Relaxed surfaces of Ac2La2AlN3 (I4mm)

Miller indices refer to the conventional cell with roughly a = 3.9 Å, c = 23.8 Å. A slab's termination, or an adsorbate's site, needn't be the most stable one. Unless it was free, the lattice is the bulk crystal's, which may come from another functional.

A (110) slab with Ac4La4N4 beyond the crystal's formula (10 Ac, 3 Al, 10 La and 13 N atoms), relaxed in r2SCAN:
36
Lattice="5.4537 0 0 -2.7268 11.8721 0 0 0 26.7074" pbc="T T F"
Ac 2.727 11.533 7.787
Ac 0 4.159 7.934
La 2.727 6.798 8.137
N -0.002 6.59 8.211
N 2.73 9.164 8.201
La 0 9.049 8.268
Al 0 2.036 10.449
N 0.001 3.987 10.427
Ac 2.728 0.012 10.608
Ac 2.727 3.9 10.644
N 2.726 6.56 10.556
N -0.001 9.174 10.636
La 0 6.548 10.731
La 2.726 9.119 10.805
Ac -0.002 0.048 13.354
Al 2.727 2.069 13.354
Ac 0 3.883 13.354
N 2.727 4.013 13.354
La 2.727 6.524 13.354
N -0.003 6.573 13.354
La -0.002 9.079 13.354
N 2.73 9.222 13.354
La 2.726 9.119 15.902
La 0 6.548 15.976
Ac 2.728 0.012 16.1
Ac 2.727 3.9 16.063
N -0.001 9.174 16.072
N 2.726 6.56 16.151
Al 0 2.036 16.259
N 0.001 3.987 16.281
La 0 9.049 18.439
N -0.002 6.59 18.497
N 2.73 9.164 18.507
La 2.727 6.798 18.57
Ac 0 4.159 18.774
Ac 2.727 11.533 18.921

A (110) slab with Ac4La4N2 beyond the crystal's formula (20 Ac, 8 Al, 20 La and 26 N atoms), relaxed in r2SCAN:
74
Lattice="5.4537 0 0 0 23.7442 0 0 0 26.7074" pbc="T T F"
Ac 2.727 11.747 7.848
Ac 0 23.359 7.773
Ac 0 4.206 7.931
Al 0 13.733 7.859
Ac 2.727 15.894 7.92
La 2.727 6.855 8.115
La 0 18.625 8.112
N 0 6.682 8.201
La 0 9.117 8.236
N 2.727 9.221 8.201
N 2.727 18.416 8.184
La 2.727 20.882 8.245
N 0 20.97 8.171
Al 0 2.048 10.439
N 0 4.008 10.407
N 2.727 6.597 10.544
N 2.727 15.825 10.468
N 0 18.417 10.535
Ac 2.727 3.923 10.643
N 0 9.204 10.615
Al 2.727 13.906 10.573
N 2.727 21.016 10.616
Ac 2.727 23.727 10.592
La 0 6.576 10.718
Ac 0 11.876 10.676
Ac 0 15.797 10.676
La 2.727 18.409 10.707
La 2.727 9.121 10.786
La 0 20.977 10.784
Ac 0 0.034 13.354
Al 2.727 2.071 13.354
Ac 0 3.903 13.354
N 2.727 4.015 13.354
La 2.727 6.541 13.354
N 0 6.592 13.354
La 0 9.071 13.354
N 2.727 9.222 13.354
Ac 2.727 11.879 13.354
Al 0 13.959 13.354
Ac 2.727 15.791 13.354
N 0 15.897 13.354
La 0 18.436 13.354
N 2.727 18.439 13.354
La 2.727 20.948 13.354
N 0 21.073 13.354
La 2.727 9.121 15.921
La 0 20.977 15.924
La 0 6.576 15.989
Ac 0 11.876 16.031
Ac 0 15.797 16.032
La 2.727 18.409 16
Ac 2.727 3.923 16.064
N 0 9.204 16.092
Al 2.727 13.906 16.134
N 2.727 21.016 16.092
Ac 2.727 23.727 16.116
N 2.727 6.597 16.164
N 2.727 15.825 16.239
N 0 18.417 16.172
Al 0 2.048 16.268
N 0 4.008 16.3
N 0 6.682 18.506
La 0 9.117 18.471
N 2.727 9.221 18.506
N 2.727 18.416 18.524
La 2.727 20.882 18.463
N 0 20.97 18.536
La 2.727 6.855 18.593
La 0 18.625 18.596
Ac 0 4.206 18.776
Al 0 13.733 18.849
Ac 2.727 15.894 18.787
Ac 2.727 11.747 18.86
Ac 0 23.359 18.934

A (110) slab with Ac4La4N4 beyond the crystal's formula (16 Ac, 6 Al, 16 La and 22 N atoms), relaxed in r2SCAN:
60
Lattice="5.4537 0 0 0 23.7442 0 0 0 23.9805" pbc="T T F"
Ac 2.727 11.711 7.732
Ac 2.727 15.928 7.799
Ac 0 23.431 7.8
Al 0 14.032 7.869
Ac 0 4.175 7.979
La 2.727 6.816 8.11
N 0 15.951 8.06
La 0 18.433 8.105
N 0 6.636 8.22
La 0 9.081 8.191
N 2.727 9.194 8.176
N 2.727 18.466 8.183
La 2.727 20.845 8.173
N 0 21.103 8.221
Al 2.727 13.894 10.383
N 2.727 15.815 10.381
Al 0 2.05 10.457
N 0 4.026 10.504
N 2.727 6.625 10.51
N 0 9.19 10.536
N 0 18.387 10.539
Ac 0 15.71 10.647
N 2.727 20.992 10.551
Ac 2.727 0.02 10.653
Ac 2.727 3.897 10.668
La 0 6.587 10.706
La 2.727 9.181 10.71
Ac 0 11.859 10.668
La 2.727 18.342 10.671
La 0 20.915 10.721
Ac 0 0.02 13.327
Ac 0 3.897 13.312
La 2.727 6.587 13.275
La 0 9.181 13.271
Ac 2.727 11.859 13.313
Ac 2.727 15.71 13.333
La 0 18.342 13.31
La 2.727 20.915 13.26
N 2.727 9.19 13.444
N 2.727 18.387 13.442
N 0 20.992 13.429
Al 2.727 2.05 13.524
N 2.727 4.026 13.477
N 0 6.625 13.47
Al 0 13.894 13.597
N 0 15.815 13.6
N 2.727 6.636 15.76
La 2.727 9.081 15.79
N 0 9.194 15.805
N 0 18.466 15.798
La 0 20.845 15.807
N 2.727 21.103 15.76
La 0 6.816 15.871
N 2.727 15.951 15.92
La 2.727 18.433 15.875
Ac 2.727 4.175 16.002
Al 2.727 14.032 16.111
Ac 0 11.711 16.248
Ac 0 15.928 16.182
Ac 2.727 23.431 16.18

A (110) slab (8 Ac, 4 Al, 8 La and 12 N atoms), relaxed in r2SCAN:
32
Lattice="5.4537 0 0 -2.7268 11.8721 0 0 0 23.9805" pbc="T T F"
Ac 2.733 11.699 7.719
Ac -0.01 4.083 7.82
Al 2.719 2.189 7.904
N 2.719 4.116 8.073
La 2.722 6.584 8.102
La -0.043 8.995 8.13
N -0.053 6.623 8.175
N 2.883 9.297 8.206
Al -0.005 2.031 10.398
N -0.004 3.96 10.395
N 2.709 6.568 10.538
N 0.018 9.122 10.507
Ac 2.722 3.871 10.664
La -0.003 6.522 10.673
La 2.714 9.082 10.676
Ac -0.007 11.848 10.66
Ac -0.005 3.871 13.317
La 2.724 6.522 13.308
La -0.012 9.082 13.305
Ac 2.72 11.848 13.321
N -0.017 6.568 13.443
N 2.745 9.122 13.473
Al 2.722 2.031 13.583
N 2.723 3.96 13.586
N 2.674 6.623 15.806
N 0.157 9.297 15.775
N -0.008 4.116 15.908
La -0.005 6.584 15.878
La 2.683 8.995 15.851
Al -0.008 2.189 16.076
Ac 2.717 4.083 16.161
Ac 0.006 11.699 16.262

A (110) slab with Ac2AlLa2N beyond the crystal's formula (16 Ac, 8 Al, 16 La and 22 N atoms), relaxed in r2SCAN:
62
Lattice="5.4537 0 0 0 23.7442 0 0 0 23.9805" pbc="T T F"
Ac 2.727 11.68 7.745
Ac 2.727 15.969 7.808
Ac 0 23.609 7.779
Al 2.727 1.883 7.91
Ac 0 4.053 7.924
Al 0 14.068 7.885
La 2.727 6.775 8.097
N 0 15.994 8.065
La 0 18.482 8.097
La 2.727 20.905 8.134
N 0 6.595 8.188
La 0 9.041 8.181
N 2.727 9.133 8.153
N 2.727 18.546 8.167
N 0 21.17 8.209
Al 2.727 13.924 10.385
N 2.727 15.853 10.382
Al 0 2.017 10.534
N 0 3.958 10.48
N 2.727 6.57 10.511
N 0 9.148 10.532
N 0 18.453 10.53
N 2.727 21.028 10.504
Ac 2.727 3.918 10.685
La 0 6.561 10.682
La 2.727 9.147 10.705
Ac 0 11.837 10.658
Ac 0 15.757 10.656
La 2.727 18.401 10.665
La 0 20.952 10.684
Ac 2.727 23.697 10.682
Ac 0 3.918 13.296
La 2.727 6.561 13.299
La 0 9.147 13.276
Ac 2.727 11.837 13.322
Ac 2.727 15.757 13.325
La 0 18.401 13.316
La 2.727 20.952 13.297
Ac 0 23.697 13.298
Al 2.727 2.017 13.446
N 2.727 9.148 13.449
N 2.727 3.958 13.501
N 0 6.57 13.47
N 2.727 18.453 13.45
N 0 21.028 13.477
Al 0 13.924 13.596
N 0 15.853 13.598
N 2.727 6.595 15.792
La 2.727 9.041 15.8
N 0 9.133 15.827
N 0 18.546 15.814
La 0 20.905 15.847
N 2.727 21.17 15.771
La 0 6.775 15.883
N 2.727 15.994 15.916
La 2.727 18.482 15.884
Al 0 1.883 16.07
Ac 2.727 4.053 16.056
Al 2.727 14.068 16.095
Ac 0 11.68 16.236
Ac 0 15.969 16.173
Ac 2.727 23.609 16.201

A (110) slab with Ac2AlLa2N beyond the crystal's formula (8 Ac, 4 Al, 8 La and 10 N atoms), relaxed in r2SCAN:
30
Lattice="5.4537 0 0 -2.7268 11.8721 0 0 0 23.9805" pbc="T T F"
Ac 2.727 11.727 7.824
Al 2.727 1.872 7.899
Ac 0 4.061 7.929
La 2.729 6.8 8.089
N -0.01 6.648 8.177
La -0.001 9.077 8.175
N 2.734 9.147 8.164
Al 0 2.041 10.536
N 0.001 3.98 10.478
N 2.725 6.586 10.502
N 0.004 9.168 10.536
Ac 2.728 3.933 10.679
La 0 6.573 10.672
La 2.725 9.144 10.722
Ac -0.001 11.818 10.686
Ac 0.001 3.933 13.301
La 2.727 6.573 13.308
La -0.002 9.144 13.259
Ac 2.726 11.818 13.294
Al 2.727 2.041 13.445
N 2.73 9.168 13.445
N 2.728 3.98 13.503
N -0.002 6.586 13.478
N 2.717 6.648 15.804
N 0.007 9.147 15.817
La 2.726 9.077 15.806
La 0.002 6.8 15.892
Al 0 1.872 16.081
Ac 2.727 4.061 16.051
Ac 0 11.727 16.156

A (110) slab with Ac8La8N6 beyond the crystal's formula (20 Ac, 6 Al, 20 La and 24 N atoms), relaxed in r2SCAN:
70
Lattice="5.4537 0 0 0 23.7442 0 0 0 26.7074" pbc="T T F"
Ac 0 4.262 7.589
Ac 0 23.416 7.688
Ac 2.727 11.484 7.801
Ac 2.727 16.06 7.959
N 0 6.551 8.159
La 2.727 6.734 8.169
La 0 9.002 8.238
N 2.727 9.121 8.192
N 2.727 18.496 8.22
La 0 18.697 8.157
La 2.727 20.948 8.247
N 0 21.082 8.187
Al 0 2.001 10.291
N 2.727 15.883 10.443
Al 2.727 13.922 10.494
Ac 2.727 0.037 10.566
Ac 2.727 3.862 10.616
N 2.727 6.508 10.593
N 0 9.044 10.625
Ac 0 11.832 10.618
N 0 18.502 10.568
N 2.727 21.111 10.617
La 0 6.55 10.733
Ac 0 15.812 10.664
La 2.727 18.476 10.741
La 2.727 9.064 10.804
La 0 21.066 10.788
Ac 0 0.058 13.354
Al 2.727 2.037 13.354
Ac 0 3.819 13.354
N 2.727 3.964 13.354
N 0 6.476 13.354
La 2.727 6.466 13.354
La 0 9.024 13.354
N 2.727 9.18 13.354
Ac 2.727 11.863 13.354
Al 0 13.952 13.354
Ac 2.727 15.801 13.354
N 0 15.907 13.354
La 0 18.46 13.354
N 2.727 18.507 13.354
La 2.727 21.019 13.354
N 0 21.161 13.354
La 2.727 9.064 15.903
La 0 21.066 15.919
La 0 6.55 15.974
Ac 0 15.812 16.043
La 2.727 18.476 15.966
Ac 2.727 0.037 16.141
Ac 2.727 3.862 16.091
N 2.727 6.508 16.114
N 0 9.044 16.082
Ac 0 11.832 16.09
N 0 18.502 16.139
N 2.727 21.111 16.091
Al 2.727 13.922 16.213
N 2.727 15.883 16.264
Al 0 2.001 16.416
N 0 6.551 18.548
La 2.727 6.734 18.539
La 0 9.002 18.469
N 2.727 9.121 18.516
N 2.727 18.496 18.487
La 2.727 20.948 18.46
N 0 21.082 18.52
La 0 18.697 18.55
Ac 2.727 16.06 18.749
Ac 2.727 11.484 18.906
Ac 0 23.416 19.02
Ac 0 4.262 19.118

A (110) slab with Ac4La4 beyond the crystal's formula (20 Ac, 8 Al, 20 La and 24 N atoms), relaxed in r2SCAN:
72
Lattice="5.4537 0 0 0 23.7442 0 0 0 26.7074" pbc="T T F"
Ac 0 4.346 7.583
Ac 0 23.359 7.672
Ac 2.727 11.696 7.846
Al 0 13.729 7.932
Ac 2.727 15.916 7.942
N 0 6.661 8.139
La 0 18.649 8.134
La 2.727 6.801 8.157
La 0 9.076 8.208
N 2.727 9.208 8.19
N 2.727 18.442 8.194
La 2.727 20.901 8.229
N 0 21.007 8.157
Al 0 1.999 10.279
N 2.727 15.838 10.472
Ac 2.727 0.008 10.551
Ac 2.727 3.892 10.611
N 2.727 6.554 10.588
N 0 9.088 10.606
Al 2.727 13.911 10.583
N 0 18.481 10.553
N 2.727 21.071 10.601
La 0 6.58 10.717
Ac 0 11.825 10.692
Ac 0 15.83 10.691
La 2.727 18.459 10.721
La 2.727 9.076 10.785
La 0 21.049 10.768
Ac 0 0.049 13.354
Al 2.727 2.044 13.354
Ac 0 3.839 13.354
N 2.727 3.97 13.354
N 0 6.495 13.354
La 2.727 6.484 13.354
La 0 9.017 13.354
N 2.727 9.189 13.354
Ac 2.727 11.825 13.354
Al 0 13.971 13.354
Ac 2.727 15.82 13.354
N 0 15.92 13.354
La 0 18.491 13.354
N 2.727 18.489 13.354
La 2.727 21.008 13.354
N 0 21.15 13.354
La 2.727 9.076 15.923
La 0 21.049 15.939
La 0 6.58 15.99
Ac 0 11.825 16.015
Ac 0 15.83 16.017
La 2.727 18.459 15.987
Ac 2.727 3.892 16.097
N 2.727 6.554 16.119
N 0 9.088 16.102
Al 2.727 13.911 16.124
N 2.727 21.071 16.106
Ac 2.727 0.008 16.156
N 2.727 15.838 16.236
N 0 18.481 16.155
Al 0 1.999 16.428
La 0 9.076 18.499
N 2.727 9.208 18.517
N 2.727 18.442 18.513
La 2.727 20.901 18.478
N 0 6.661 18.568
La 2.727 6.801 18.55
La 0 18.649 18.573
N 0 21.007 18.551
Al 0 13.729 18.775
Ac 2.727 15.916 18.765
Ac 2.727 11.696 18.862
Ac 0 23.359 19.036
Ac 0 4.346 19.124

A (110) slab with Ac4La4 beyond the crystal's formula (20 Ac, 8 Al, 20 La and 24 N atoms), relaxed in r2SCAN:
72
Lattice="5.4537 0 0 0 23.7442 0 0 0 26.7074" pbc="T T F"
Al 0 13.998 7.732
Ac 0 23.359 7.746
Ac 2.727 12.225 7.753
Ac 2.727 15.939 7.934
Ac 0 4.143 7.961
La 0 18.626 8.117
N 2.727 18.469 8.189
La 2.727 20.889 8.226
N 0 20.982 8.164
N 0 6.596 8.26
La 2.727 6.666 8.298
La 0 9.001 8.267
Al 0 1.983 10.433
N 0 3.94 10.438
Ac 0 11.836 10.547
N 2.727 15.882 10.533
N 0 18.452 10.542
N 2.727 6.501 10.614
N 0 9.157 10.582
Al 2.727 13.957 10.594
N 2.727 21.04 10.605
Ac 2.727 23.725 10.574
Ac 2.727 3.82 10.651
Ac 0 15.815 10.689
La 2.727 18.431 10.717
La 0 6.512 10.783
La 2.727 9.102 10.828
La 0 20.991 10.776
Ac 0 0.012 13.354
Al 2.727 2.01 13.354
Ac 0 3.836 13.354
N 2.727 3.949 13.354
N 0 6.525 13.354
La 2.727 6.492 13.354
La 0 9.077 13.354
N 2.727 9.144 13.354
Ac 2.727 11.882 13.354
Al 0 13.949 13.354
Ac 2.727 15.815 13.354
N 0 15.905 13.354
La 0 18.459 13.354
N 2.727 18.503 13.354
La 2.727 20.967 13.354
N 0 21.095 13.354
La 0 6.512 15.924
La 2.727 9.102 15.879
La 0 20.991 15.931
Ac 0 15.815 16.019
La 2.727 18.431 15.99
Ac 2.727 3.82 16.057
N 2.727 6.501 16.094
N 0 9.157 16.125
Al 2.727 13.957 16.113
N 2.727 21.04 16.102
Ac 2.727 23.725 16.133
Ac 0 11.836 16.161
N 2.727 15.882 16.174
N 0 18.452 16.165
Al 0 1.983 16.274
N 0 3.94 16.269
N 0 6.596 18.447
La 2.727 6.666 18.409
La 0 9.001 18.44
N 2.727 18.469 18.518
La 2.727 20.889 18.482
N 0 20.982 18.543
La 0 18.626 18.59
Ac 0 4.143 18.746
Ac 2.727 15.939 18.774
Ac 2.727 12.225 18.954
Al 0 13.998 18.976
Ac 0 23.359 18.961

A (110) slab with Ac4La4N2 beyond the crystal's formula (10 Ac, 3 Al, 10 La and 11 N atoms), relaxed in r2SCAN:
34
Lattice="5.4537 0 0 -2.7268 11.8721 0 0 0 26.7074" pbc="T T F"
Ac 0 4.29 7.62
Ac 2.726 11.496 7.697
N -0.001 6.587 8.167
La 2.727 6.758 8.196
La 0 9.024 8.212
N 2.727 9.167 8.177
Al 0 1.992 10.314
Ac 2.727 3.898 10.637
N 2.727 6.587 10.613
N 0 9.122 10.607
Ac 0.001 11.857 10.577
La 0 6.614 10.749
La 2.726 9.139 10.785
Ac -0.001 0.007 13.354
Al 2.728 2.052 13.354
Ac 0 3.858 13.354
N 2.727 3.991 13.354
N 0.001 6.531 13.354
La 2.727 6.527 13.354
La -0.001 9.094 13.354
N 2.728 9.261 13.354
La 2.726 9.139 15.922
La 0 6.614 15.959
Ac 2.727 3.898 16.071
N 2.727 6.587 16.094
N 0 9.122 16.101
Ac 0.001 11.857 16.13
Al 0 1.992 16.393
N -0.001 6.587 18.541
La 2.727 6.758 18.511
La 0 9.024 18.496
N 2.727 9.167 18.53
Ac 2.726 11.496 19.01
Ac 0 4.29 19.088

A (110) slab with Ac4Al2La4 beyond the crystal's formula (20 Ac, 10 Al, 20 La and 24 N atoms), relaxed in r2SCAN:
74
Lattice="5.4537 0 0 0 23.7442 0 0 0 26.7074" pbc="T T F"
Al 2.727 1.933 7.748
Ac 0 4.069 7.653
Ac 0 23.616 7.736
Ac 2.727 11.639 7.85
Al 0 13.725 7.932
Ac 2.727 15.969 7.932
N 0 6.578 8.139
La 2.727 6.707 8.129
La 0 18.727 8.105
N 0 21.07 8.147
La 0 8.989 8.169
N 2.727 9.102 8.173
N 2.727 18.551 8.183
La 2.727 20.987 8.192
Al 0 1.998 10.437
N 2.727 15.867 10.444
N 0 18.527 10.54
Ac 2.727 0.001 10.61
N 2.727 6.529 10.554
N 0 9.058 10.576
Al 2.727 13.934 10.564
N 2.727 21.106 10.574
Ac 2.727 3.894 10.661
La 0 6.565 10.698
Ac 0 11.804 10.676
Ac 0 15.861 10.687
La 2.727 18.497 10.702
La 2.727 9.053 10.757
La 0 21.067 10.751
Ac 0 0.032 13.354
Al 2.727 2.064 13.354
Ac 0 3.877 13.354
N 2.727 3.996 13.354
N 0 6.518 13.354
La 2.727 6.521 13.354
La 0 9.018 13.354
N 2.727 9.185 13.354
Ac 2.727 11.829 13.354
Al 0 13.982 13.354
N 0 15.929 13.354
Ac 2.727 15.851 13.354
La 0 18.518 13.354
N 2.727 18.511 13.354
La 2.727 21.01 13.354
N 0 21.147 13.354
Ac 2.727 3.894 16.047
La 0 6.565 16.009
La 2.727 9.053 15.95
Ac 0 11.804 16.031
Ac 0 15.861 16.02
La 2.727 18.497 16.006
La 0 21.067 15.957
Ac 2.727 0.001 16.097
N 0 9.058 16.131
Al 2.727 13.934 16.143
N 2.727 21.106 16.133
N 2.727 6.529 16.153
N 0 18.527 16.167
Al 0 1.998 16.271
N 2.727 15.867 16.263
La 0 8.989 18.538
N 2.727 9.102 18.535
N 2.727 18.551 18.525
La 2.727 20.987 18.515
N 0 6.578 18.568
La 2.727 6.707 18.578
La 0 18.727 18.603
N 0 21.07 18.56
Al 0 13.725 18.776
Ac 2.727 15.969 18.775
Ac 2.727 11.639 18.857
Al 2.727 1.933 18.96
Ac 0 23.616 18.971
Ac 0 4.069 19.054

A (110) slab with Ac4Al2La4 beyond the crystal's formula (20 Ac, 10 Al, 20 La and 24 N atoms), relaxed in r2SCAN:
74
Lattice="5.4537 0 0 0 23.7442 0 0 0 26.7074" pbc="T T F"
Ac 2.727 12.244 7.737
Al 0 14.029 7.716
Al 2.727 1.772 7.826
Ac 0 23.561 7.822
Ac 0 4.001 7.932
Ac 2.727 15.967 7.929
La 0 18.664 8.09
N 0 6.569 8.235
La 0 8.97 8.237
N 2.727 18.543 8.174
La 2.727 20.942 8.189
N 0 21.004 8.168
La 2.727 6.62 8.269
N 0 3.911 10.47
Ac 0 11.822 10.523
N 2.727 15.899 10.523
N 0 18.474 10.529
Al 0 1.987 10.563
N 2.727 6.504 10.588
N 0 9.14 10.555
Al 2.727 13.97 10.586
N 2.727 21.053 10.579
Ac 2.727 3.854 10.67
Ac 0 15.825 10.69
La 2.727 18.445 10.703
Ac 2.727 23.699 10.656
La 0 6.508 10.754
La 2.727 9.113 10.802
La 0 20.982 10.756
Al 2.727 2.04 13.354
Ac 0 3.874 13.354
N 2.727 3.97 13.354
N 0 6.542 13.354
La 2.727 6.539 13.354
La 0 9.08 13.354
N 2.727 9.143 13.354
Ac 2.727 11.875 13.354
Al 0 13.948 13.354
Ac 2.727 15.832 13.354
N 0 15.903 13.354
La 0 18.466 13.354
N 2.727 18.508 13.354
La 2.727 20.952 13.354
N 0 21.074 13.354
Ac 0 23.714 13.354
La 2.727 9.113 15.905
Ac 2.727 3.854 16.037
La 0 6.508 15.954
Ac 0 15.825 16.018
La 2.727 18.445 16.005
La 0 20.982 15.952
Al 0 1.987 16.144
N 2.727 6.504 16.12
Al 2.727 13.97 16.122
N 2.727 21.053 16.128
Ac 2.727 23.699 16.051
N 0 3.911 16.238
N 0 9.14 16.153
Ac 0 11.822 16.184
N 2.727 15.899 16.184
N 0 18.474 16.179
La 2.727 6.62 18.439
N 0 6.569 18.473
La 0 8.97 18.471
N 2.727 18.543 18.533
La 2.727 20.942 18.519
N 0 21.004 18.54
La 0 18.664 18.617
Ac 0 4.001 18.775
Ac 2.727 15.967 18.778
Al 2.727 1.772 18.881
Ac 0 23.561 18.886
Ac 2.727 12.244 18.97
Al 0 14.029 18.991

A (110) slab with Ac6AlLa6N beyond the crystal's formula (20 Ac, 8 Al, 20 La and 22 N atoms), relaxed in r2SCAN:
70
Lattice="5.4537 0 0 0 23.7442 0 0 0 26.7074" pbc="T T F"
Ac 0 4.269 7.63
Ac 0 23.354 7.644
Ac 2.727 12.228 7.765
Al 0 14.007 7.77
Ac 2.727 15.956 7.954
La 0 18.643 8.139
N 0 21.014 8.144
N 0 6.573 8.177
La 0 8.949 8.235
N 2.727 18.487 8.195
La 2.727 20.902 8.201
La 2.727 6.576 8.35
Al 0 1.912 10.28
Ac 0 11.795 10.546
N 2.727 15.901 10.544
Ac 2.727 23.729 10.537
Ac 2.727 3.777 10.616
N 0 9.071 10.577
Al 2.727 13.967 10.61
N 0 18.507 10.56
N 2.727 21.094 10.583
N 2.727 6.47 10.668
Ac 0 15.846 10.706
La 2.727 18.478 10.729
La 0 6.522 10.785
La 2.727 9.041 10.833
La 0 21.059 10.754
Ac 0 0.026 13.354
Al 2.727 1.974 13.354
Ac 0 3.762 13.354
N 2.727 3.894 13.354
N 0 6.413 13.354
La 2.727 6.424 13.354
La 0 9.018 13.354
N 2.727 9.106 13.354
Ac 2.727 11.841 13.354
Al 0 13.952 13.354
Ac 2.727 15.849 13.354
N 0 15.918 13.354
La 0 18.516 13.354
N 2.727 18.549 13.354
La 2.727 21.025 13.354
N 0 21.16 13.354
La 0 6.522 15.922
La 2.727 9.041 15.874
N 2.727 6.47 16.04
Ac 0 15.846 16.001
La 2.727 18.478 15.978
La 0 21.059 15.953
Ac 2.727 3.777 16.091
N 0 9.071 16.13
Al 2.727 13.967 16.097
N 0 18.507 16.147
N 2.727 21.094 16.124
Ac 0 11.795 16.162
N 2.727 15.901 16.163
Ac 2.727 23.729 16.171
Al 0 1.912 16.428
La 2.727 6.576 18.357
N 0 6.573 18.531
La 0 8.949 18.472
N 2.727 18.487 18.512
La 2.727 20.902 18.506
La 0 18.643 18.568
N 0 21.014 18.563
Ac 2.727 15.956 18.753
Ac 2.727 12.228 18.942
Al 0 14.007 18.937
Ac 0 4.269 19.077
Ac 0 23.354 19.064
